Relaxed structures: In0.375Ga0.625As0.8125Sb0.1875/Al0.75Ga0.25As0.5Sb0.5 on InP(001)

Each layer is strained to the substrate's lattice, and an alloy is one quasirandom cell.

A superlattice of the two layers (Al18As32Ga21In9Sb16), relaxed in r2SCAN:
96
Lattice="8.3226 0 0 0 8.3226 0 0 0 35.4877" pbc="T T T"
Ga 4.175 4.207 0.638
Ga 8.305 4.095 0.686
Ga 4.142 8.31 0.715
In 0.03 0.072 0.818
As 2.088 4.061 2.01
As 6.232 4.079 2.062
As 2.218 0.108 2.241
As 6.12 0.114 2.196
Ga 6.179 2.137 3.619
Ga 2.147 2.167 3.603
In 2.049 6.17 3.554
In 6.284 6.222 3.587
As 0.015 2.12 4.901
As 4.148 2.229 5.111
As 0.021 6.224 5.156
Sb 4.15 6.132 5.3
In 0.082 0.087 6.566
In 4.06 0.152 6.715
In 0.003 4.087 6.659
Ga 4.158 4.042 6.805
As 2.145 4.099 8.221
As 6.178 4.085 8.219
As 2.024 0.035 8.336
Sb 6.28 0.021 8.325
Ga 2.029 6.189 9.606
Ga 2.091 2.109 9.693
Ga 6.299 6.082 9.667
Ga 6.224 2.188 9.767
As 0.013 2.207 11.018
As 4.146 2.105 11.136
As 0.015 6.088 11.061
Sb 4.152 6.219 11.189
In 8.306 0.03 12.451
Ga 0.029 4.091 12.548
Ga 4.171 0.131 12.613
Ga 4.136 4.033 12.658
As 2.124 0.132 13.972
As 6.194 0.125 14.016
As 2.046 4.031 13.998
As 6.279 4.024 13.952
In 6.313 6.219 15.398
In 2.026 6.262 15.384
Ga 2.051 2.059 15.497
Ga 6.268 2.091 15.51
As 0.011 2.063 16.944
As 4.145 2.073 16.885
As 0.016 6.263 17.045
Sb 4.162 6.233 17.079
Al 0.081 4.152 18.324
Al 0.001 0.013 18.394
Ga 4.163 0.134 18.432
Al 4.067 3.995 18.413
As 2.078 0.024 19.793
As 6.242 0.028 19.806
As 2.062 4.145 19.812
Sb 6.249 4.129 19.872
Al 2.059 2.077 21.166
Al 2.163 6.257 21.183
Ga 6.273 1.952 21.325
Al 6.135 6.376 21.3
As 4.113 6.294 22.722
Sb 0.052 2.033 22.846
Sb 4.126 2.056 22.792
Sb 0.026 6.291 22.755
Ga 4.156 4.294 24.187
Al 8.318 4.186 24.322
Ga 4.06 8.215 24.298
Al 0.132 8.295 24.453
Sb 2.127 4.196 25.847
Sb 6.203 8.285 25.844
Sb 6.188 4.21 25.853
As 2.137 8.273 25.859
Al 2.196 1.958 27.279
Al 6.102 2.077 27.396
Al 2.097 6.35 27.388
Al 6.236 6.257 27.505
As 4.108 2.039 28.83
Sb 0.029 2.057 28.818
As 0.043 6.291 28.81
As 4.126 6.281 28.806
Al 4.048 4.179 30.114
Al 0.132 4.296 30.245
Ga 4.153 8.299 30.257
Al 0.008 8.211 30.353
Sb 6.198 4.218 31.631
As 2.146 4.234 31.667
As 2.116 8.272 31.695
As 6.206 8.26 31.68
Al 2.117 2.099 32.939
Ga 6.218 1.996 33.021
Al 2.214 6.25 33.163
Al 6.098 6.332 33.234
Sb 0.019 2.121 34.491
Sb 4.152 2.067 34.597
Sb 0.01 6.2 34.641
As 4.141 6.283 34.745
